Relaxed point defects in GeBe4S6 (I-42d)

Each is one defect in a periodic cell, named by the atoms that it adds and removes. Nearby atoms may have rearranged, and its site needn't be the most stable one. Unless it was free, the lattice is the bulk crystal's, which may come from another functional.

One interstitial Ge atom (Be32Ge9S48, charge +4), relaxed in r2SCAN:
89
Lattice="0 9.8807 0 9.8807 4.9404 0 2.4702 -2.4702 -14.6985" pbc="T T T"
S 3.732 -1.162 -13.49
S 6.098 1.181 -13.492
S 3.747 3.773 -13.487
S 8.677 3.765 -13.503
S 6.098 6.119 -13.489
S 11.05 6.119 -13.499
S 8.681 8.715 -13.493
S 11.039 11.068 -13.486
Be 7.32 4.856 -12.379
Be 4.847 7.361 -12.382
Be 9.937 7.479 -12.396
Be 7.452 9.959 -12.369
Be 2.447 0.012 -12.303
Be 4.911 2.473 -12.326
Be 9.866 2.485 -12.331
Be 2.46 4.959 -12.331
S 8.716 6.109 -11.163
S 3.699 1.242 -11.076
S 6.13 3.699 -11.078
S 11.069 3.726 -11.081
S 3.692 6.191 -11.081
S 6.073 8.722 -11.137
S 11.091 8.655 -11.094
S 8.656 11.125 -11.081
Be 9.972 9.973 -9.965
Be 2.49 2.527 -9.933
Be 7.392 2.467 -9.911
Be 4.851 4.892 -9.945
Be 2.436 7.432 -9.903
Ge 7.358 7.365 -9.927
Be 4.845 0.058 -9.803
Be 9.88 4.879 -9.843
S 6.109 1.302 -8.675
S 3.758 3.63 -8.672
S 8.689 3.628 -8.678
S 11.068 6.224 -8.654
S 3.714 8.602 -8.667
S 11.03 11.207 -8.67
S 6.003 6.208 -8.578
S 8.716 8.663 -8.607
Ge 2.488 4.982 -7.455
Ge 7.412 4.85 -7.373
Be 9.905 7.372 -7.355
Ge 2.503 -0.047 -7.283
Ge 7.271 9.997 -7.233
S 3.778 1.309 -6.109
S 1.163 3.666 -6.123
S 6.098 3.652 -6.107
S 3.731 6.215 -6.124
S 8.687 6.233 -6.1
S 1.137 8.569 -6.112
S 6.048 8.576 -6.104
S 8.706 11.209 -6.111
Be 2.491 2.418 -4.868
Be 7.398 2.485 -4.871
Be 4.91 4.947 -4.884
Be 2.443 7.403 -4.897
Be 7.346 7.478 -4.852
Be 9.938 4.899 -4.827
Be 4.901 9.889 -4.842
Be 9.804 9.916 -4.842
S 1.223 1.26 -3.702
S 3.681 3.686 -3.727
S 8.635 3.701 -3.711
S 1.208 6.188 -3.722
S 6.155 6.201 -3.726
S 3.676 8.617 -3.711
S 8.621 8.634 -3.704
S 6.156 11.146 -3.71
Be 4.917 2.474 -2.49
Be 2.446 4.938 -2.51
Be 7.392 4.953 -2.504
Be 4.917 7.415 -2.49
Be 9.862 7.415 -2.475
Be 2.457 9.872 -2.491
Be 7.382 9.898 -2.491
Be 9.864 12.353 -2.482
S 1.287 3.645 -1.316
S 6.224 3.648 -1.327
S 3.613 6.239 -1.327
S 8.555 6.246 -1.315
S 1.285 8.584 -1.311
S 6.225 8.585 -1.314
S 3.615 11.183 -1.312
S 8.559 11.186 -1.312
Ge 4.916 4.94 -0.09
Ge 9.855 4.942 -0.076
Ge 4.92 9.884 -0.082
Ge 9.875 9.895 -0.077

One interstitial Ge atom (Be32Ge9S48, charge +2), relaxed in r2SCAN:
89
Lattice="0 9.8807 0 9.8807 4.9404 0 2.4702 -2.4702 -14.6985" pbc="T T T"
Ge 2.609 2.324 -14.669
Ge 7.418 2.464 -14.664
Ge 10.584 9.173 -13.975
S 3.801 -1.142 -13.395
S 6.099 1.18 -13.409
S 3.801 3.751 -13.426
S 8.688 3.798 -13.411
S 6.089 6.085 -13.395
S 11.068 6.06 -13.421
S 8.433 8.578 -13.282
S 11.197 11.324 -13.282
Be 2.483 -0.013 -12.161
Be 4.957 2.466 -12.184
Be 7.397 4.928 -12.177
Be 4.951 7.414 -12.2
Be 9.79 2.594 -12.125
Be 2.575 4.91 -12.1
Be 9.912 7.305 -12.119
Be 7.291 9.973 -12.099
S 3.731 1.232 -10.995
S 6.158 3.702 -10.991
S 11.099 3.724 -10.964
S 8.66 6.142 -10.968
S 3.763 6.181 -10.972
S 6.134 8.643 -10.969
S 11.095 8.644 -10.986
S 8.664 11.122 -10.998
Be 2.494 2.446 -9.768
Be 7.405 2.474 -9.773
Be 4.965 4.933 -9.754
Be 2.475 7.408 -9.771
Be 7.412 7.407 -9.771
Be 9.878 9.886 -9.757
Be 9.886 4.937 -9.731
Be 4.928 9.879 -9.75
S 6.124 1.291 -8.591
S 3.775 3.632 -8.602
S 8.711 3.622 -8.588
S 6.131 6.229 -8.586
S 11.068 6.242 -8.582
S 3.766 8.575 -8.59
S 8.71 8.581 -8.601
S 11.07 11.169 -8.597
Ge 2.478 -0.008 -7.324
Ge 2.488 4.928 -7.331
Ge 7.421 4.922 -7.328
Ge 7.417 9.871 -7.327
S 3.788 1.276 -6.072
S 1.196 3.636 -6.066
S 6.127 3.627 -6.067
S 3.799 6.211 -6.077
S 8.726 6.214 -6.082
S 1.189 8.568 -6.073
S 6.124 8.57 -6.07
S 8.725 11.158 -6.07
Be 2.5 2.456 -4.899
Be 4.964 4.916 -4.877
Be 9.898 4.927 -4.898
Be 2.508 7.395 -4.916
Be 7.422 7.371 -4.912
Be 4.946 9.858 -4.885
Be 9.902 9.869 -4.89
Be 7.429 12.332 -4.901
S 1.252 1.235 -3.702
S 3.744 3.659 -3.669
S 8.662 3.675 -3.683
S 1.284 6.179 -3.692
S 6.2 6.162 -3.668
S 3.729 8.595 -3.678
S 8.659 8.59 -3.708
S 6.182 11.121 -3.682
Be 7.35 9.788 -2.589
Be 9.976 12.405 -2.564
Be 4.969 2.444 -2.464
Be 2.522 4.919 -2.507
Be 7.439 4.914 -2.488
Be 4.955 7.364 -2.483
Be 9.9 7.389 -2.522
Be 2.487 9.864 -2.538
S 8.738 11.013 -1.488
S 1.368 3.573 -1.321
S 3.67 6.199 -1.27
S 8.589 6.259 -1.302
S 1.331 8.583 -1.27
S 6.252 8.554 -1.267
S 3.622 11.163 -1.298
S 6.281 3.611 -1.216
Ge 0.111 0.133 -0.096
Ge 4.817 9.769 -0.097

One interstitial Ge atom (Be32Ge9S48, charge +3, atomic moments summing to 0.7 μB), loosely relaxed in r2SCAN:
89
Lattice="0 9.8807 0 9.8807 4.9404 0 2.4702 -2.4702 -14.6985" pbc="T T T"
S 3.713 -1.166 -13.509
S 6.093 1.194 -13.504
S 8.684 3.747 -13.513
S 3.746 3.783 -13.488
S 6.102 6.118 -13.472
S 11.058 6.122 -13.51
S 8.667 8.708 -13.472
S 11.034 11.052 -13.488
Be 7.363 4.861 -12.364
Be 4.847 7.39 -12.376
Be 9.915 7.439 -12.377
Be 2.444 0.01 -12.301
Be 4.909 2.484 -12.321
Be 9.866 2.468 -12.323
Be 2.453 4.953 -12.313
Be 7.404 9.946 -12.349
S 8.772 6.031 -11.223
S 5.983 8.784 -11.206
S 3.672 1.271 -11.077
S 6.136 3.697 -11.081
S 11.094 3.693 -11.079
S 3.709 6.176 -11.081
S 11.063 8.66 -11.086
S 8.649 11.117 -11.08
Ge 7.343 7.378 -9.961
Be 2.451 2.528 -9.93
Be 7.395 2.466 -9.911
Be 4.869 4.88 -9.911
Be 9.874 4.864 -9.88
Be 2.47 7.421 -9.904
Be 9.954 9.976 -9.919
Be 4.85 0.072 -9.845
S 6.12 1.301 -8.68
S 3.729 3.609 -8.671
S 8.679 3.634 -8.678
S 11.04 6.227 -8.655
S 3.74 8.609 -8.679
S 11.058 11.228 -8.667
S 5.948 6.145 -8.547
S 8.798 8.735 -8.533
Ge 7.362 4.849 -7.394
Ge 2.491 4.983 -7.45
Ge 2.504 -0.041 -7.317
Be 9.899 7.406 -7.339
Ge 7.333 9.996 -7.27
S 3.771 1.3 -6.11
S 6.105 3.631 -6.077
S 1.182 3.665 -6.09
S 3.725 6.215 -6.102
S 8.676 6.225 -6.113
S 1.147 8.586 -6.114
S 6.081 8.598 -6.118
S 8.704 11.228 -6.076
Be 2.501 2.422 -4.866
Be 7.402 2.484 -4.854
Be 4.917 4.941 -4.885
Be 2.439 7.408 -4.897
Be 7.352 7.472 -4.873
Be 4.915 9.884 -4.86
Be 9.923 4.911 -4.844
Be 9.809 9.923 -4.839
S 1.223 1.26 -3.706
S 3.691 3.683 -3.716
S 8.637 3.709 -3.701
S 1.21 6.195 -3.712
S 6.156 6.206 -3.729
S 3.679 8.624 -3.716
S 8.621 8.631 -3.708
S 6.158 11.135 -3.701
Be 4.922 2.465 -2.486
Be 2.453 4.942 -2.513
Be 7.388 4.956 -2.509
Be 4.918 7.42 -2.496
Be 9.862 7.416 -2.481
Be 2.457 9.874 -2.494
Be 7.384 9.89 -2.488
Be 9.863 12.357 -2.479
S 6.225 3.644 -1.332
S 1.291 3.651 -1.327
S 3.618 6.244 -1.333
S 8.548 6.248 -1.325
S 1.281 8.589 -1.31
S 6.221 8.585 -1.312
S 3.618 11.176 -1.31
S 8.562 11.182 -1.313
Ge 4.918 4.94 -0.092
Ge 9.838 4.941 -0.074
Ge 4.918 9.878 -0.064
Ge 9.882 9.894 -0.071

One interstitial Ge atom (Be32Ge9S48, charge +1, atomic moments summing to 0.7 μB), loosely relaxed in r2SCAN:
89
Lattice="0 9.8807 0 9.8807 4.9404 0 2.4702 -2.4702 -14.6985" pbc="T T T"
Ge 7.411 2.459 -14.669
Ge 2.513 2.421 -14.466
Ge 10.638 9.126 -14.318
S 3.823 -1.167 -13.378
S 6.135 1.149 -13.395
S 8.705 3.767 -13.408
S 6.108 6.066 -13.396
S 3.926 3.73 -13.283
S 11.09 5.935 -13.281
S 8.534 8.531 -13.295
S 11.24 11.237 -13.29
Be 7.42 4.906 -12.172
Be 4.971 7.39 -12.198
Be 2.508 -0.075 -12.1
Be 5.021 2.432 -12.123
Be 9.832 2.536 -12.146
Be 2.639 4.876 -12.092
Be 9.944 7.241 -12.115
Be 7.358 9.929 -12.127
S 3.767 1.196 -10.956
S 6.167 8.628 -10.977
S 11.115 8.623 -11.015
S 8.688 11.099 -10.996
S 6.213 3.681 -10.943
S 11.11 3.657 -10.929
S 8.661 6.12 -10.949
S 3.786 6.175 -10.946
Be 2.5 2.439 -9.792
Be 7.445 2.454 -9.753
Be 7.424 7.394 -9.774
Be 9.905 9.859 -9.777
Be 4.985 4.919 -9.746
Be 9.891 4.906 -9.733
Be 2.492 7.376 -9.747
Be 4.957 9.855 -9.739
S 6.144 1.277 -8.583
S 3.776 3.622 -8.601
S 8.728 3.613 -8.555
S 6.135 6.232 -8.585
S 11.065 6.235 -8.607
S 3.774 8.564 -8.573
S 8.721 8.575 -8.604
S 11.076 11.144 -8.588
Ge 2.47 -0.002 -7.341
Ge 2.49 4.912 -7.321
Ge 7.422 4.932 -7.327
Ge 7.428 9.861 -7.32
S 3.754 1.293 -6.085
S 1.184 3.638 -6.057
S 6.102 3.653 -6.08
S 3.79 6.215 -6.076
S 8.718 6.26 -6.112
S 1.184 8.597 -6.071
S 6.11 8.573 -6.078
S 8.715 11.164 -6.058
Be 2.479 2.47 -4.876
Be 7.398 2.48 -4.919
Be 4.941 4.929 -4.858
Be 9.897 4.996 -4.92
Be 2.496 7.405 -4.916
Be 7.409 7.384 -4.916
Be 4.898 9.868 -4.92
Be 9.891 9.878 -4.874
S 8.643 3.77 -3.768
S 6.087 11.148 -3.762
S 1.235 1.272 -3.67
S 1.271 6.207 -3.708
S 6.184 6.184 -3.669
S 3.712 8.607 -3.678
S 8.635 8.594 -3.716
S 3.7 3.691 -3.649
Be 7.283 9.842 -2.675
Be 9.92 12.473 -2.649
Be 4.931 2.458 -2.475
Be 2.456 4.941 -2.453
Be 7.436 4.942 -2.495
Be 4.946 7.383 -2.47
Be 9.887 7.449 -2.46
Be 2.468 9.873 -2.518
S 8.578 11.172 -1.806
S 6.257 3.63 -1.25
S 3.661 6.219 -1.253
S 8.585 6.257 -1.273
S 1.297 8.576 -1.286
S 6.259 8.587 -1.287
S 3.613 11.168 -1.275
S 1.276 3.673 -1.249
Ge 0.103 0.114 -0.063
Ge 4.841 9.784 -0.072

S in place of one Be atom (Be31Ge8S49, charge +2), relaxed in r2SCAN:
88
Lattice="0 9.8807 0 9.8807 4.9404 0 2.4702 -2.4702 -14.6985" pbc="T T T"
Ge 2.471 2.475 -14.667
Ge 7.431 2.451 -14.659
Ge 12.327 2.491 -14.66
Ge 7.402 7.414 -14.667
S 3.762 -1.164 -13.426
S 6.121 1.157 -13.426
S 3.768 3.772 -13.425
S 8.712 3.772 -13.423
S 6.115 6.106 -13.427
S 11.057 6.109 -13.432
S 8.705 8.712 -13.432
S 11.052 11.052 -13.421
Be 2.47 -0.003 -12.223
Be 4.948 2.464 -12.243
Be 9.88 2.47 -12.231
Be 2.471 4.944 -12.222
Be 7.413 4.937 -12.222
Be 4.941 7.41 -12.24
Be 9.878 7.412 -12.247
Be 7.413 9.877 -12.215
S 3.734 1.225 -11.04
S 6.166 3.695 -11.033
S 11.096 3.706 -11.025
S 3.732 6.172 -11.028
S 8.666 6.178 -11.034
S 6.155 8.64 -11.027
S 11.089 8.649 -11.04
S 8.671 11.113 -11.023
Be 2.471 2.466 -9.89
Be 2.471 7.406 -9.853
Be 4.953 0.002 -9.83
Be 7.415 2.454 -9.839
Be 4.946 4.921 -9.842
Be 9.88 4.95 -9.838
Be 7.417 7.418 -9.845
Be 9.876 9.874 -9.824
S 3.78 3.59 -8.669
S 11.044 6.275 -8.653
S 6.117 1.3 -8.625
S 8.722 3.652 -8.626
S 6.119 6.218 -8.638
S 3.764 8.579 -8.628
S 8.709 8.572 -8.625
S 11.069 11.173 -8.626
Ge 2.495 0.061 -7.447
Ge 2.473 4.877 -7.442
Ge 7.413 4.934 -7.368
Ge 7.41 9.874 -7.385
S 3.983 6.111 -6.289
S 10.874 13.619 -6.235
S 3.739 1.267 -6.064
S 6.147 3.617 -6.088
S 1.203 3.672 -6.068
S 8.68 6.25 -6.083
S 6.111 8.601 -6.08
S 8.706 11.154 -6.083
Be 2.466 2.473 -4.88
Be 5.003 4.878 -4.863
S 2.441 7.44 -4.909
Be 7.391 7.419 -4.888
Be 9.822 9.835 -4.918
Be 4.999 9.922 -4.906
Be 7.429 12.337 -4.889
Be 9.803 5.005 -4.833
S 1.225 1.259 -3.677
S 3.714 3.685 -3.683
S 8.638 3.692 -3.669
S 6.173 6.189 -3.678
S 8.636 8.617 -3.675
S 6.184 11.147 -3.672
S 1.135 6.13 -3.538
S 3.794 8.721 -3.524
Be 7.404 4.945 -2.456
Be 7.409 9.882 -2.477
Be 4.953 2.479 -2.449
Be 2.546 4.891 -2.41
Be 4.992 7.331 -2.385
Be 9.864 7.408 -2.45
Be 2.399 9.946 -2.395
Be 9.816 12.436 -2.372
S 1.285 3.658 -1.28
S 6.241 3.651 -1.27
S 8.577 6.237 -1.27
S 6.23 8.601 -1.273
S 3.65 11.185 -1.266
S 8.578 11.166 -1.266
S 3.654 6.217 -1.242
S 1.284 8.608 -1.241

S in place of one Be atom (Be31Ge8S49, charge -2), loosely relaxed in r2SCAN:
88
Lattice="0 9.8807 0 9.8807 4.9404 0 2.4702 -2.4702 -14.6985" pbc="T T T"
Ge 2.484 7.41 -14.679
S 3.783 -1.163 -13.455
S 6.089 1.187 -13.476
S 3.782 3.803 -13.451
S 8.673 3.784 -13.488
S 6.147 6.138 -13.451
S 11.08 6.201 -13.474
S 8.7 8.735 -13.45
S 11.086 11.072 -13.409
Be 2.495 0.076 -12.299
Be 4.96 2.5 -12.252
Be 9.867 2.52 -12.278
Be 7.371 9.896 -12.251
Be 2.542 4.99 -12.187
Be 7.422 4.965 -12.233
Be 4.938 7.399 -12.232
Be 9.887 7.471 -12.223
S 10.956 3.971 -11.3
S 3.742 1.276 -11.058
S 3.856 6.111 -11.102
S 6.122 8.689 -11.054
S 8.625 11.108 -11.113
S 6.222 3.691 -11.039
S 8.622 6.254 -11.034
S 11.124 8.697 -11.015
Be 7.488 2.47 -9.853
Be 4.978 4.948 -9.878
Be 9.888 5.002 -9.879
Be 4.942 0.054 -9.784
Be 2.485 2.484 -9.841
Be 7.33 7.443 -9.847
Be 9.947 10.004 -9.84
S 11.2 12.065 -9.552
S 3.838 3.598 -8.658
S 8.631 8.573 -8.679
S 6.178 1.35 -8.628
S 8.784 3.647 -8.637
S 6.083 6.242 -8.633
S 11.094 6.252 -8.645
S 3.92 8.668 -8.574
S 10.786 10.765 -8.051
Ge 2.569 -0.009 -7.427
Ge 7.422 4.934 -7.418
Ge 7.394 9.858 -7.372
Ge 2.605 4.75 -7.232
S 6.134 3.669 -6.064
S 8.708 6.215 -6.088
S 1.234 8.604 -6.114
S 3.776 1.295 -6.025
S 3.83 6.181 -6.04
S 6.127 8.581 -6.043
S 8.628 11.127 -5.993
S 1.233 3.532 -5.939
Be 7.375 2.475 -4.872
Be 9.908 4.926 -4.916
Be 2.493 7.402 -4.931
Be 7.439 7.4 -4.899
Be 9.9 9.847 -4.865
Be 4.948 9.882 -4.871
Be 2.508 2.396 -4.795
Be 4.991 4.931 -4.839
S 8.657 3.689 -3.694
S 1.247 6.203 -3.708
S 6.212 6.198 -3.656
S 3.717 8.609 -3.681
S 8.664 8.604 -3.665
S 6.169 11.14 -3.651
S 1.24 1.206 -3.63
S 3.735 3.674 -3.638
Be 2.475 4.946 -2.507
Be 7.435 4.939 -2.472
Be 4.959 7.414 -2.474
Be 2.483 9.848 -2.462
Be 7.43 9.886 -2.497
Be 9.893 12.366 -2.496
Be 4.953 2.466 -2.431
Be 9.893 7.394 -2.45
S 1.297 3.673 -1.302
S 6.242 3.664 -1.267
S 3.633 6.246 -1.319
S 8.598 6.223 -1.265
S 1.297 8.578 -1.272
S 6.262 8.6 -1.3
S 3.66 11.151 -1.275
S 8.595 11.206 -1.325
Ge 0.023 5.004 -0.03
Ge 4.91 4.962 -0.025
Ge 4.971 9.876 -0.004

S in place of one Be atom (Be31Ge8S49, charge -1, atomic moments summing to 0.6 μB), loosely relaxed in r2SCAN:
88
Lattice="0 9.8807 0 9.8807 4.9404 0 2.4702 -2.4702 -14.6985" pbc="T T T"
Ge 2.48 7.418 -14.681
S 3.768 3.768 -13.464
S 8.68 3.768 -13.461
S 6.159 6.142 -13.465
S 11.072 6.168 -13.477
S 3.768 -1.152 -13.438
S 6.116 1.177 -13.45
S 8.713 8.74 -13.446
S 11.082 11.079 -13.401
Be 2.486 0.085 -12.272
Be 4.954 2.486 -12.253
Be 4.978 7.431 -12.274
Be 9.879 7.44 -12.251
Be 9.883 2.513 -12.241
Be 2.514 4.945 -12.225
Be 7.416 4.954 -12.233
Be 7.403 9.897 -12.224
S 10.95 3.975 -11.227
S 3.939 6.034 -11.201
S 3.738 1.278 -11.04
S 6.214 3.67 -11.032
S 8.614 6.246 -11.039
S 6.128 8.692 -11.038
S 11.097 8.652 -11.027
S 8.676 11.103 -11.035
Be 4.989 4.913 -9.853
Be 7.321 7.418 -9.852
Be 4.944 0.072 -9.775
Be 2.46 2.473 -9.841
Be 7.475 2.472 -9.839
Be 9.867 5.041 -9.845
S 1.79 6.897 -9.799
Be 9.806 9.784 -9.804
S 6.174 1.365 -8.62
S 3.749 3.656 -8.646
S 8.752 3.681 -8.648
S 6.092 6.213 -8.623
S 11.085 6.268 -8.617
S 8.606 8.506 -8.619
S 3.949 8.72 -8.516
S 10.747 10.892 -8.272
Ge 2.572 0.033 -7.389
Ge 7.431 4.946 -7.376
Ge 7.376 9.868 -7.357
Ge 2.497 4.818 -7.238
S 6.14 3.667 -6.079
S 3.778 6.208 -6.073
S 8.713 6.222 -6.074
S 1.229 8.619 -6.111
S 3.776 1.336 -6.009
S 1.177 3.571 -5.971
S 6.125 8.594 -6.029
S 8.665 11.128 -6.028
Be 7.403 2.479 -4.877
Be 4.963 4.942 -4.863
Be 9.914 4.93 -4.895
Be 2.479 7.422 -4.912
Be 7.431 7.412 -4.881
Be 4.941 9.9 -4.857
Be 2.489 2.438 -4.808
Be 9.884 9.861 -4.84
S 3.727 3.695 -3.654
S 8.66 3.693 -3.692
S 1.243 6.211 -3.692
S 6.193 6.199 -3.671
S 3.712 8.62 -3.675
S 8.658 8.611 -3.657
S 6.181 11.15 -3.662
S 1.24 1.227 -3.641
Be 7.427 4.943 -2.479
Be 2.477 4.955 -2.493
Be 4.953 7.417 -2.469
Be 2.482 9.865 -2.462
Be 7.426 9.893 -2.49
Be 9.891 12.369 -2.479
Be 4.954 2.481 -2.447
Be 9.892 7.397 -2.447
S 1.306 3.661 -1.302
S 6.246 3.664 -1.274
S 3.642 6.245 -1.297
S 8.592 6.227 -1.269
S 1.298 8.59 -1.267
S 6.265 8.6 -1.3
S 3.663 11.169 -1.283
S 8.594 11.199 -1.311
Ge 0.013 4.969 -0.041
Ge 4.925 4.952 -0.016
Ge 4.98 9.891 -0.018

S in place of one Ge atom (Be32Ge7S49, charge +2), loosely relaxed in r2SCAN:
88
Lattice="0 9.8807 0 9.8807 4.9404 0 2.4702 -2.4702 -14.6985" pbc="T T T"
S 3.698 -1.24 -13.572
S 11.124 11.119 -13.568
S 8.667 3.777 -13.451
S 6.157 6.103 -13.452
S 6.094 1.156 -13.419
S 3.779 3.759 -13.444
S 11.042 6.124 -13.442
S 8.726 8.725 -13.422
Be 2.389 0.052 -12.203
Be 4.944 2.462 -12.228
Be 9.827 2.542 -12.243
Be 2.548 4.895 -12.208
Be 7.411 4.939 -12.202
Be 5.002 7.334 -12.239
Be 9.877 7.421 -12.228
Be 7.411 9.88 -12.226
S 3.721 1.213 -11.055
S 11.095 3.696 -11.053
S 3.729 6.185 -11.052
S 6.132 8.645 -11.066
S 11.101 8.67 -11.057
S 8.691 11.116 -11.067
S 6.15 3.702 -11.029
S 8.672 6.179 -11.031
Be 2.47 2.473 -9.834
Be 7.415 2.475 -9.832
Be 4.951 4.934 -9.8
Be 9.872 4.948 -9.804
Be 2.471 7.411 -9.82
Be 7.407 7.404 -9.831
Be 4.932 9.87 -9.812
Be 9.89 9.891 -9.811
S 6.123 1.292 -8.644
S 3.761 3.644 -8.632
S 8.706 3.637 -8.631
S 6.119 6.242 -8.626
S 11.062 6.24 -8.637
S 3.758 8.581 -8.627
S 8.699 8.588 -8.645
S 11.064 11.182 -8.626
Ge 2.466 0.001 -7.356
Ge 7.416 4.94 -7.359
Ge 7.408 9.876 -7.358
Ge 2.475 4.943 -7.35
S 3.763 1.287 -6.076
S 1.173 3.661 -6.067
S 6.123 3.655 -6.076
S 3.765 6.231 -6.062
S 8.711 6.228 -6.078
S 1.169 8.594 -6.075
S 6.122 8.592 -6.064
S 8.704 11.156 -6.067
Be 2.477 2.476 -4.898
Be 4.944 4.933 -4.872
Be 9.881 4.942 -4.88
Be 2.461 7.42 -4.893
Be 7.42 7.401 -4.894
Be 4.94 9.887 -4.873
Be 9.88 9.88 -4.865
Be 7.405 12.345 -4.898
S 3.705 3.681 -3.672
S 8.646 3.694 -3.65
S 6.178 11.138 -3.672
S 1.238 1.246 -3.649
S 1.227 6.224 -3.647
S 6.195 6.198 -3.648
S 3.688 8.623 -3.648
S 8.655 8.595 -3.646
Be 4.942 2.471 -2.473
Be 2.475 4.949 -2.498
Be 7.356 4.878 -2.485
Be 4.94 7.409 -2.465
Be 9.955 7.449 -2.464
Be 2.528 9.946 -2.487
Be 7.407 9.87 -2.498
Be 9.804 12.307 -2.468
S 1.322 3.661 -1.26
S 3.615 6.253 -1.288
S 6.265 8.568 -1.289
S 3.678 11.169 -1.25
S 8.562 11.157 -1.26
S 6.203 3.655 -1.249
S 8.636 6.184 -1.139
S 1.239 8.639 -1.135
S 0.003 0.004 -0.005
Ge 0.002 4.938 -0.004
Ge 4.882 4.949 0
Ge 4.997 9.873 -0.004

Be in place of one S atom (Be33Ge8S47, charge +2), relaxed in r2SCAN:
88
Lattice="0 9.8807 0 9.8807 4.9404 0 2.4702 -2.4702 -14.6985" pbc="T T T"
Ge 2.785 -2.154 -14.618
Ge 7.445 7.364 -14.644
Ge 12.288 7.439 -14.641
S 11.23 11.21 -13.473
S 6.023 1.073 -13.441
S 8.646 3.701 -13.429
S 3.745 3.753 -13.42
S 6.101 6.066 -13.43
S 11.007 6.083 -13.417
S 8.699 8.712 -13.417
Be 9.92 2.428 -12.29
Be 4.86 2.47 -12.213
Be 7.4 4.873 -12.197
Be 2.444 4.991 -12.247
Be 9.844 7.414 -12.192
Be 7.424 9.821 -12.184
Be 5.218 7.138 -11.96
Be 2.182 0.274 -11.92
S 8.662 11.102 -11.06
S 3.706 1.224 -10.997
S 6.124 3.655 -11.029
S 11.076 3.691 -11.012
S 8.642 6.146 -11.019
S 3.725 6.172 -11.004
S 6.147 8.638 -11
S 11.085 8.656 -11.04
Be 7.404 2.434 -9.824
Be 2.428 2.503 -9.781
Be 4.932 4.9 -9.769
Be 9.842 4.924 -9.764
Be 2.469 7.416 -9.783
Be 7.423 7.375 -9.769
Be 9.865 9.873 -9.808
Be 4.911 9.855 -9.749
S 6.112 1.274 -8.623
S 3.742 3.629 -8.601
S 8.678 3.612 -8.617
S 6.109 6.208 -8.611
S 11.035 6.228 -8.613
S 3.747 8.57 -8.594
S 8.701 8.572 -8.616
S 11.05 11.17 -8.628
Ge 2.443 -0.01 -7.328
Ge 2.449 4.937 -7.334
Ge 7.396 4.909 -7.33
Ge 7.402 9.86 -7.336
S 3.753 1.278 -6.077
S 1.154 3.643 -6.073
S 6.096 3.63 -6.063
S 3.753 6.219 -6.068
S 8.686 6.207 -6.073
S 1.152 8.57 -6.072
S 6.1 8.574 -6.075
S 8.687 11.159 -6.07
Be 2.45 2.455 -4.906
Be 4.942 4.939 -4.871
Be 9.854 4.914 -4.874
Be 2.453 7.39 -4.89
Be 7.389 7.39 -4.888
Be 4.926 9.864 -4.882
Be 9.864 9.874 -4.873
Be 7.398 12.339 -4.879
S 1.219 1.244 -3.691
S 3.69 3.67 -3.675
S 8.634 3.66 -3.663
S 1.215 6.182 -3.653
S 6.17 6.178 -3.651
S 3.7 8.607 -3.684
S 8.625 8.619 -3.681
S 6.152 11.118 -3.658
Be 4.961 2.51 -2.499
Be 7.451 4.937 -2.459
Be 2.499 4.959 -2.528
Be 9.779 7.322 -2.519
Be 4.92 7.392 -2.477
Be 2.382 9.785 -2.544
Be 7.4 9.864 -2.483
Be 9.89 12.382 -2.43
S 1.245 3.62 -1.273
S 6.24 3.61 -1.261
S 3.608 6.216 -1.262
S 8.598 6.22 -1.268
S 1.294 8.612 -1.271
S 6.211 8.579 -1.263
S 3.618 11.127 -1.275
S 8.577 11.147 -1.262
Be 2.372 2.373 -0.073
Ge 4.936 4.918 -0.064

Be in place of one S atom (Be33Ge8S47, charge +4), loosely relaxed in r2SCAN:
88
Lattice="0 9.8807 0 9.8807 4.9404 0 2.4702 -2.4702 -14.6985" pbc="T T T"
S 3.765 -1.177 -13.5
S 6.15 1.192 -13.492
S 3.771 3.764 -13.467
S 8.71 3.792 -13.479
S 11.078 6.11 -13.462
S 11.071 11.071 -13.478
S 6.175 6.146 -13.431
S 8.692 8.672 -13.422
Be 4.642 7.125 -12.608
Be 7.736 10.217 -12.582
Be 2.469 -0.016 -12.285
Be 4.972 2.491 -12.302
Be 9.924 2.513 -12.321
Be 2.456 4.913 -12.308
Be 7.43 4.918 -12.264
Be 9.931 7.401 -12.275
S 3.743 1.23 -11.081
S 6.165 3.719 -11.068
S 11.126 3.708 -11.061
S 3.73 6.176 -11.063
S 11.111 8.646 -11.07
S 8.708 11.166 -11.071
S 8.709 6.142 -11.049
Be 2.479 2.492 -9.883
Be 7.431 2.517 -9.91
Be 4.912 4.899 -9.906
Be 2.432 7.371 -9.925
Be 9.93 9.908 -9.909
Be 9.93 4.908 -9.833
Be 4.685 0.315 -9.574
Be 7.76 7.134 -9.588
S 6.171 1.301 -8.691
S 3.782 3.645 -8.67
S 8.703 3.642 -8.655
S 11.09 6.231 -8.667
S 8.721 8.635 -8.694
S 11.059 11.198 -8.67
S 6.153 6.225 -8.649
S 3.759 8.6 -8.643
Ge 2.435 4.908 -7.443
Be 4.963 7.425 -7.364
Ge 7.448 9.908 -7.393
Ge 2.391 0.061 -7.269
Ge 7.474 4.853 -7.275
S 3.778 1.314 -6.109
S 6.093 3.622 -6.1
S 1.186 3.67 -6.119
S 3.767 6.237 -6.12
S 8.727 6.24 -6.108
S 1.141 8.58 -6.095
S 6.121 8.602 -6.093
S 8.693 11.168 -6.108
Be 2.474 2.502 -4.896
Be 7.457 7.359 -4.856
Be 2.434 7.466 -4.865
Be 9.887 9.888 -4.89
Be 7.402 12.343 -4.88
Be 4.99 4.919 -4.846
Be 9.88 4.949 -4.847
Be 4.878 9.936 -4.831
S 1.238 1.279 -3.713
S 3.707 3.714 -3.71
S 8.64 3.684 -3.704
S 1.236 6.205 -3.717
S 6.174 6.207 -3.704
S 3.696 8.645 -3.704
S 8.644 8.638 -3.718
S 6.167 11.138 -3.698
Be 4.937 2.495 -2.486
Be 7.414 4.942 -2.505
Be 2.465 4.961 -2.501
Be 4.937 7.436 -2.483
Be 9.885 7.43 -2.493
Be 2.453 9.907 -2.502
Be 7.414 9.89 -2.496
Be 9.876 12.352 -2.485
S 1.306 3.657 -1.309
S 6.241 3.663 -1.304
S 3.623 6.281 -1.314
S 8.559 6.266 -1.327
S 1.298 8.599 -1.313
S 6.235 8.607 -1.299
S 3.623 11.208 -1.309
S 8.578 11.182 -1.299
Ge 4.946 5.001 -0.094
Ge 9.847 4.954 -0.105
Ge 4.928 9.921 -0.086
Ge 9.884 9.884 -0.053
